Relaxed structures: I-42d CuInS2(110) on F-43m CdTe(110)

2 cells of CuInS2(110) on 3 of CdTe(110), with [1-10] along [1-1-2]; the film is strained by +2.8% and +1.8% in the plane and −1.9% along its normal. The learned potential PET-MAD placed the film on the substrate, for up to three pairs of terminations. DFT then relaxed up to 6 Å on each side of the interface, with the rest of the substrate held and the rest of the film rigid, and the same atoms of each slab alone.

The interface (30 Cd, 24 Cu, 24 In, 48 S and 30 Te atoms), relaxed in r2SCAN+rVV10:
156
Lattice="4.6152 6.5269 0 -9.2304 6.5269 0 0 0 57.6" pbc="T T F"
Te -4.618 5.041 6.535
Te -0.002 5.041 6.535
Te -4.618 11.568 6.535
Cd -2.311 3.733 7.341
Cd 2.304 3.733 7.341
Cd -2.311 10.26 7.341
Cd -4.616 6.459 8.955
Cd -0.001 6.459 8.955
Cd -4.616 12.986 8.955
Te -6.926 8.105 9.083
Te -2.31 8.105 9.083
Te 2.305 8.106 9.083
Cd -2.308 3.264 11.345
Cd 2.308 3.264 11.345
Te -4.615 4.895 11.345
Te 0 4.895 11.345
Cd -2.308 9.79 11.345
Te -4.615 11.422 11.345
Cd 0 0 13.653
Te -2.308 1.632 13.653
Cd -4.615 6.527 13.653
Cd 0 6.527 13.653
Te -6.923 8.159 13.653
Te -2.308 8.159 13.653
Cd -2.308 3.264 15.96
Cd 2.308 3.264 15.96
Te -4.615 4.895 15.96
Te 0 4.895 15.96
Cd -2.308 9.79 15.96
Te -4.615 11.422 15.96
Cd 0 0 18.268
Te -2.308 1.632 18.268
Cd -4.615 6.527 18.268
Cd 0 6.527 18.268
Te -6.923 8.159 18.268
Te -2.308 8.159 18.268
Cd -2.308 3.264 20.576
Cd 2.308 3.263 20.576
Te -4.615 4.895 20.576
Te 0 4.895 20.576
Cd -2.308 9.79 20.576
Te -4.615 11.422 20.576
Cd 0 0 22.883
Te -2.308 1.632 22.883
Cd -4.615 6.527 22.883
Cd 0 6.527 22.883
Te -6.923 8.159 22.883
Te -2.308 8.159 22.883
Cd -2.537 3.396 25.027
Te -0.042 4.804 25.117
Cd 2.304 3.296 25.162
Cd -2.183 9.751 25.244
Te -4.576 11.381 25.221
Te -4.728 5.123 25.326
Cd -0.274 0.556 26.895
Te -2.004 7.809 27.33
Te -2.567 1.96 27.35
Cd 0.434 6.222 27.494
Te -7.025 8.246 27.555
Cd -4.648 6.609 27.866
S -5.942 5.151 29.769
S 1.042 5.242 29.836
In -1.572 9.193 29.811
In 1.109 2.763 29.992
S -1.051 1.583 30.222
S -3.894 8.286 30.171
Cu 3.012 5.933 30.542
Cu -4.066 6.034 30.562
S -2.317 5.21 31.723
Cu -6.886 5.993 31.722
Cu -0.071 6.011 31.738
In -2.488 2.716 31.841
S -0.214 8.323 31.786
S -4.563 11.712 31.851
S -7.113 8.293 32.043
In -4.848 9.275 32.183
S -5.923 5.041 33.636
S 0.973 5.074 33.62
Cu -1.216 9.237 33.683
Cu 0.941 2.743 33.797
In -3.598 5.971 33.763
In 3.301 6.046 33.785
S -1.245 2.007 33.912
S -3.398 8.451 33.997
S -6.976 8.487 35.568
S -0.053 8.487 35.568
Cu -2.467 2.717 35.676
In -7.087 5.982 35.675
In -0.164 5.982 35.675
Cu -4.775 9.244 35.676
S -2.49 5.044 35.782
S -4.798 11.57 35.782
S -1.335 1.779 37.474
S -3.643 8.306 37.474
In 0.99 2.719 37.58
Cu -3.622 5.979 37.583
Cu 3.3 5.979 37.583
In -1.317 9.246 37.58
S -5.823 5.224 37.688
S 1.1 5.224 37.688
S -2.36 5.224 39.38
S -4.668 11.751 39.38
In -2.472 2.719 39.487
Cu -7.082 5.981 39.488
Cu -0.16 5.981 39.488
In -4.779 9.246 39.487
S -7.106 8.307 39.594
S -0.183 8.307 39.594
S -5.95 5.042 41.286
S 0.972 5.042 41.286
Cu 0.993 2.716 41.395
In -3.625 5.983 41.392
In 3.298 5.983 41.392
Cu -1.315 9.242 41.395
S -1.208 1.961 41.5
S -3.515 8.488 41.5
S -6.976 8.487 43.192
S -0.053 8.487 43.192
Cu -2.467 2.717 43.3
In -7.087 5.982 43.299
In -0.164 5.982 43.299
Cu -4.775 9.244 43.3
S -2.49 5.044 43.406
S -4.798 11.57 43.406
S -1.335 1.779 45.098
S -3.643 8.306 45.098
In 0.99 2.719 45.205
Cu -3.622 5.979 45.208
Cu 3.3 5.979 45.208
In -1.317 9.246 45.205
S -5.823 5.224 45.312
S 1.1 5.224 45.312
S -2.367 5.221 46.992
S -4.675 11.748 46.992
In -2.45 2.722 47.12
In -4.758 9.249 47.12
Cu -7.093 5.966 47.152
Cu -0.17 5.966 47.152
S -7.083 8.299 47.205
S -0.16 8.299 47.205
S -5.943 4.937 48.896
S 0.98 4.937 48.896
In -3.689 5.953 49.004
In 3.234 5.953 49.004
S -1.142 1.925 49.101
S -3.45 8.452 49.101
Cu 1.14 2.568 49.158
Cu -1.168 9.095 49.158
Cu -2.764 2.894 50.333
Cu -5.071 9.421 50.333
In -7.37 6.326 50.355
In -0.447 6.326 50.355
S -2.471 5.058 50.956
S -4.778 11.585 50.956
S -6.978 8.56 51.074
S -0.055 8.56 51.074

The strained slab of I-42d CuInS2(110) alone (24 Cu, 24 In and 48 S atoms), relaxed in r2SCAN+rVV10:
96
Lattice="4.6152 6.5269 0 -9.2304 6.5269 0 0 0 34.56" pbc="T T F"
S -1.313 1.789 6.747
S -5.812 5.319 6.662
S 1.112 5.32 6.662
S -3.621 8.315 6.746
In 0.708 3.069 7.34
In -1.599 9.595 7.339
Cu -3.897 6.159 7.365
Cu 3.026 6.16 7.365
S -2.302 5.187 8.62
Cu -6.973 5.843 8.551
Cu -0.05 5.843 8.55
S -4.609 11.714 8.62
In -2.533 2.687 8.705
In -4.84 9.214 8.705
S -7.106 8.204 8.814
S -0.183 8.204 8.814
S -5.938 5.026 10.508
S 0.985 5.026 10.508
Cu 0.987 2.692 10.576
In -3.617 5.986 10.605
In 3.306 5.986 10.605
Cu -1.321 9.219 10.576
S -1.219 1.961 10.723
S -3.527 8.488 10.723
S -6.982 8.482 12.408
S -0.06 8.482 12.408
Cu -2.474 2.712 12.517
In -7.094 5.977 12.515
In -0.171 5.977 12.515
Cu -4.782 9.239 12.517
S -2.497 5.038 12.622
S -4.805 11.565 12.622
S -1.342 1.773 14.314
S -3.65 8.3 14.314
In 0.983 2.714 14.421
Cu -3.629 5.974 14.424
Cu 3.294 5.974 14.424
In -1.324 9.241 14.421
S -5.83 5.219 14.528
S 1.093 5.219 14.528
S -2.367 5.219 16.22
S -4.675 11.745 16.22
In -2.479 2.713 16.327
Cu -7.089 5.975 16.329
Cu -0.166 5.975 16.329
In -4.786 9.24 16.327
S -7.113 8.302 16.434
S -0.19 8.302 16.434
S -5.957 5.037 18.127
S 0.966 5.037 18.127
Cu 0.986 2.71 18.236
In -3.632 5.977 18.233
In 3.291 5.977 18.233
Cu -1.322 9.237 18.236
S -1.215 1.956 18.34
S -3.522 8.482 18.34
S -6.982 8.482 20.032
S -0.06 8.482 20.032
Cu -2.474 2.712 20.141
In -7.094 5.977 20.139
In -0.171 5.977 20.139
Cu -4.782 9.239 20.141
S -2.497 5.038 20.246
S -4.805 11.565 20.246
S -1.342 1.773 21.939
S -3.65 8.3 21.939
In 0.983 2.714 22.045
Cu -3.629 5.974 22.048
Cu 3.294 5.974 22.048
In -1.324 9.241 22.045
S -5.83 5.219 22.152
S 1.093 5.219 22.152
S -2.374 5.215 23.833
S -4.681 11.742 23.833
In -2.457 2.717 23.961
Cu -7.1 5.961 23.992
Cu -0.177 5.961 23.992
S -7.09 8.293 24.045
S -0.167 8.294 24.045
In -4.765 9.244 23.961
S -5.95 4.932 25.737
S 0.973 4.932 25.737
In -3.696 5.947 25.845
In 3.227 5.947 25.845
S -1.149 1.919 25.942
S -3.457 8.446 25.942
Cu 1.133 2.563 25.998
Cu -1.175 9.089 25.998
Cu -2.77 2.888 27.173
In -7.377 6.321 27.195
In -0.454 6.321 27.195
Cu -5.078 9.415 27.173
S -2.477 5.052 27.797
S -4.785 11.579 27.797
S -6.985 8.555 27.914
S -0.062 8.555 27.914
